Relaxed structures from a DFT study of an O vacancy holding one H in amorphous In-Ga-Zn oxide (In:Ga:Zn = 4:1:1)

They can include metastable forms and reference structures, such as a clean host or a free molecule. Learned potentials proposed many of the starting structures, and made any amorphous part.

A periodic cell (Ga12HIn48O101Zn12, charge +1), relaxed in r2SCAN:
174
Lattice="13.1555 0 0 0 13.1555 0 0 0 13.1555" pbc="T T T"
O 1.121 0.623 0.115
Ga 10.946 1.499 0.078
In 3.618 7.267 0.184
O 4.791 3.412 0.374
In 8.831 3.875 0.499
In 7.171 6.895 0.523
O 9.562 11.111 0.552
O 2.361 5.628 0.694
O 2.427 11.447 0.755
In 5.987 1.703 0.895
O 11.501 13.093 1.034
In 3.033 0.35 1.137
In 0.323 11.983 1.078
In 10.663 6.705 1.322
O 0.74 8.319 1.267
O 12.158 5.145 1.364
O 5.371 11.004 1.376
O 7.631 0.254 1.605
O 8.919 7.924 1.639
O 10.303 2.44 1.682
O 7.452 3.028 1.826
In 3.388 4.124 1.761
In 3.596 9.981 1.901
In 0.721 6.362 2.045
O 9.582 4.982 2.145
O 2.613 2.204 2.248
O 6.495 5.944 2.173
O 3.85 7.921 2.158
O 4.826 0.581 2.448
O 12.235 10.748 2.353
In 10.382 11.652 2.419
Ga 11.247 3.97 2.491
In 0.395 1.802 2.618
H 0.569 3.951 2.777
O 1.243 13.003 2.767
O 1.339 4.526 2.933
In 6.316 12.118 2.867
In 8.696 1.568 2.969
O 11.94 7.301 3.001
In 13.114 9.078 3.202
In 7.705 4.785 3.329
O 8.504 10.977 3.272
O 6.317 8.749 3.417
O 2.003 10.073 3.387
In 5.151 6.952 3.467
In 8.373 8.829 3.45
O 4.013 5.044 3.59
O 10.173 0.087 3.857
O 1.675 7.005 3.909
In 3.734 1.707 3.993
O 7.341 0.37 4.234
O 11.272 4.493 4.309
O 5.29 11.102 4.404
O 8.386 3.095 4.486
In 1.662 11.888 4.536
O 5.412 2.787 4.552
O 10.166 8.813 4.616
O 8.883 6.121 4.682
In 10.901 6.801 4.735
O 12.956 1.84 4.784
In 2.255 5.114 4.811
Zn 8.666 12.236 4.811
O 6.339 5.608 4.907
In 2.459 8.661 4.981
O 3.093 0.141 5.179
In 11.796 0.227 5.192
O 2.435 2.9 5.227
Ga 5.924 9.486 5.229
O 4.552 8.119 5.337
O 12.881 11.654 5.268
O 0.142 8.755 5.394
Ga 5.146 4.323 5.532
Zn 9.481 4.302 5.543
O 7.571 8.508 5.62
In 6.949 1.899 5.689
In 12.489 3.611 5.841
O 2.724 10.599 5.972
O 0.67 5.154 6.12
Ga 7.474 6.624 6.058
In 4.5 12.058 6.15
O 3.797 5.234 6.446
In 9.346 9.331 6.461
O 8.917 11.413 6.479
Zn 12.734 10.201 6.588
Ga 1.91 1.908 6.68
O 11.387 6.575 6.776
In 0.347 7.086 6.793
O 2.423 7.631 6.818
O 5.726 0.519 6.898
O 8.411 1.088 6.908
O 10.643 3.547 6.94
O 5.925 10.628 6.944
Ga 4.249 7.084 7.031
O 6.014 3.52 7.076
O 8.453 5.355 7.132
O 11.261 0.374 7.191
O 6.111 6.969 7.359
O 1.412 0.296 7.487
O 0.321 2.706 7.502
O 11.064 9.947 7.62
In 7.465 12.498 7.63
Zn 9.953 1.868 7.68
Zn 10.529 11.797 7.745
Ga 2.448 10.542 7.802
O 3.215 2.437 7.976
In 10.355 5.305 8.199
O 8.816 8.366 8.189
O 0.7 10.399 8.175
O 3.636 11.97 8.192
Zn 12.87 0.482 8.37
In 5.252 1.902 8.446
In 3.275 4.497 8.484
In 7.274 4.412 8.614
O 0.585 7.115 8.845
Zn 7.055 7.877 8.816
O 3.478 9.345 8.793
O 3.911 6.51 8.86
In 5.123 10.635 9.088
Ga 0.357 3.356 9.216
O 9.121 12.01 9.205
In 2.518 0.31 9.306
O 6.961 2.522 9.416
O 6.544 12.205 9.448
In 10.35 8.885 9.454
O 10.02 1.659 9.628
O 11.994 4.373 9.642
O 11.932 12.339 9.584
O 9.177 4.276 9.719
O 1.611 4.572 9.723
In 2.333 7.851 9.68
O 10.344 6.738 9.845
O 7.013 6.123 9.912
O 6.681 9.461 9.851
O 0.737 1.666 10.028
O 4.284 1.09 10.148
Ga 10.341 13.096 10.117
O 4.549 4.037 10.188
In 12.364 6.546 10.234
In 0.082 10.705 10.172
Ga 7.882 10.866 10.258
O 12.144 8.879 10.453
O 1.682 12.059 10.571
Zn 10.771 3.199 10.688
In 5.048 6.022 10.687
Zn 8.184 2.108 10.776
Zn 8.805 5.858 10.825
O 9.415 9.986 10.967
O 1.512 9.236 11.151
O 4.62 11.242 11.165
Zn 5.584 13.028 11.217
O 3.042 6.679 11.34
In 4.052 2.607 11.693
In 1.688 5.119 11.837
O 10.14 0.016 11.949
Ga 0.708 1.786 11.932
In 2.722 10.804 11.882
O 7.214 11.463 11.904
O 0.135 6.467 12.024
O 7.029 1.141 12.101
O 12.125 2.347 12.12
O 9.525 2.628 12.206
O 2.038 3.095 12.195
In 13.02 8.623 12.527
O 12.81 10.84 12.475
In 5.772 10.131 12.634
Zn 11.122 11.62 12.631
O 8.688 5.745 12.723
O 5.412 6.457 12.653
O 4.427 0.775 12.797
O 7.248 8.713 12.752
In 9.245 9.187 12.932
O 3.853 9.286 12.944
In 8.303 12.784 12.941
O 11.015 8.094 12.997

A periodic cell (Ga12HIn48O101Zn12, charge +1), relaxed in HSE06:
174
Lattice="13.1555 0 0 0 13.1555 0 0 0 13.1555" pbc="T T T"
O 1.141 0.602 0.082
Ga 10.949 1.507 0.104
In 3.648 7.253 0.16
O 4.775 3.401 0.363
In 8.826 3.89 0.494
In 7.179 6.899 0.516
O 9.569 11.109 0.559
O 2.375 5.633 0.68
O 2.433 11.448 0.742
In 5.985 1.708 0.876
O 11.51 13.092 1.046
In 3.028 0.359 1.12
In 0.337 11.988 1.08
O 0.693 8.307 1.275
O 12.167 5.189 1.396
In 10.684 6.741 1.372
O 5.35 10.987 1.397
O 7.629 0.241 1.604
O 10.297 2.443 1.688
In 3.376 4.11 1.745
O 8.929 7.927 1.655
O 7.458 3.018 1.799
In 3.572 9.959 1.871
O 9.59 4.99 2.117
In 0.743 6.37 2.054
O 3.866 7.911 2.119
O 6.512 5.941 2.158
O 2.623 2.193 2.25
O 4.833 0.596 2.415
O 12.247 10.758 2.366
In 10.395 11.649 2.43
Ga 11.256 3.98 2.487
In 0.377 1.802 2.645
H 0.598 3.954 2.728
O 1.241 13.005 2.765
O 1.359 4.527 2.902
In 6.286 12.145 2.859
In 8.692 1.567 2.958
O 11.921 7.329 3.049
In 13.113 9.083 3.2
In 7.724 4.798 3.313
O 8.548 10.963 3.279
In 5.145 6.929 3.438
O 6.32 8.704 3.432
O 2.011 10.057 3.375
In 8.362 8.835 3.456
O 4.014 5.03 3.553
O 10.177 0.072 3.873
O 1.694 6.995 3.899
In 3.721 1.682 3.992
O 7.356 0.391 4.225
O 11.261 4.492 4.301
O 5.419 11.114 4.441
O 8.372 3.102 4.458
In 1.68 11.873 4.522
O 5.375 2.759 4.595
O 8.887 6.114 4.673
O 10.122 8.824 4.663
O 12.917 1.846 4.804
In 2.275 5.095 4.781
In 10.878 6.838 4.768
Zn 8.641 12.216 4.809
O 6.346 5.58 4.888
In 2.45 8.647 4.978
O 3.179 0.051 5.11
In 11.797 0.221 5.2
O 2.414 2.867 5.213
Ga 5.893 9.43 5.243
O 4.519 8.054 5.282
O 12.908 11.677 5.274
O 0.145 8.746 5.392
Zn 9.493 4.29 5.519
Ga 5.162 4.313 5.55
O 7.563 8.493 5.628
In 6.95 1.897 5.671
In 12.495 3.634 5.819
Ga 7.47 6.61 6.038
O 2.703 10.575 5.961
O 0.679 5.167 6.058
In 4.548 12.013 6.163
O 3.795 5.215 6.434
In 9.281 9.387 6.479
O 8.833 11.469 6.534
Zn 12.728 10.201 6.578
Ga 1.899 1.984 6.729
O 11.414 6.56 6.773
In 0.367 7.072 6.782
O 2.429 7.635 6.819
O 5.778 0.497 6.931
O 8.438 1.217 6.931
O 10.672 3.581 6.931
O 5.719 10.411 6.944
Ga 4.243 7.059 7
O 6.037 3.513 7.078
O 8.46 5.356 7.122
O 11.279 0.365 7.203
O 6.098 6.957 7.327
O 1.441 0.359 7.513
O 0.333 2.779 7.506
O 11.034 9.967 7.602
Zn 10.031 1.907 7.699
Ga 2.44 10.528 7.788
Zn 10.524 11.806 7.784
In 7.576 12.691 7.76
O 3.248 2.504 7.961
In 10.356 5.317 8.184
O 8.811 8.389 8.193
O 0.686 10.456 8.167
O 3.635 11.954 8.181
Zn 12.89 0.454 8.393
In 5.244 1.922 8.433
In 3.275 4.524 8.509
In 7.304 4.387 8.596
O 0.583 7.13 8.835
Zn 7.045 7.866 8.783
O 3.916 6.515 8.852
O 3.407 9.37 8.864
In 5.113 10.588 9.061
Ga 0.357 3.367 9.236
In 2.536 0.264 9.311
O 9.131 12.047 9.26
O 6.954 2.51 9.42
In 10.346 8.883 9.444
O 6.548 12.144 9.429
O 10.046 1.664 9.642
O 11.936 12.334 9.614
O 9.187 4.281 9.689
O 11.999 4.382 9.659
O 1.61 4.588 9.731
In 2.323 7.838 9.697
O 10.355 6.739 9.823
O 7.002 6.094 9.874
O 6.653 9.429 9.857
O 0.73 1.675 10.032
O 4.274 1.097 10.125
O 4.537 4.04 10.205
In 12.367 6.549 10.214
In 0.089 10.691 10.174
Ga 10.368 13.117 10.16
Ga 7.853 10.828 10.267
O 12.13 8.89 10.445
O 1.684 12.039 10.569
Zn 10.775 3.21 10.703
In 5.06 6.013 10.672
Zn 8.173 2.116 10.8
Zn 8.794 5.856 10.799
O 9.377 9.941 10.956
O 1.491 9.227 11.172
O 4.619 11.23 11.162
Zn 5.563 13.016 11.214
O 3.055 6.669 11.33
In 4.033 2.608 11.687
In 1.687 5.133 11.839
Ga 0.705 1.791 11.936
In 2.723 10.787 11.87
O 7.206 11.454 11.908
O 10.131 0.034 11.983
O 0.139 6.479 11.991
O 7.029 1.119 12.109
O 12.124 2.341 12.14
O 9.521 2.652 12.21
O 2.028 3.109 12.179
In 13 8.622 12.528
O 12.807 10.837 12.491
O 5.435 6.479 12.618
O 8.633 5.727 12.691
In 5.761 10.139 12.652
Zn 11.136 11.646 12.67
O 4.415 0.79 12.78
O 7.246 8.743 12.814
In 9.245 9.193 12.942
O 3.85 9.277 12.93
In 8.294 12.763 12.947
O 11.005 8.097 13.014
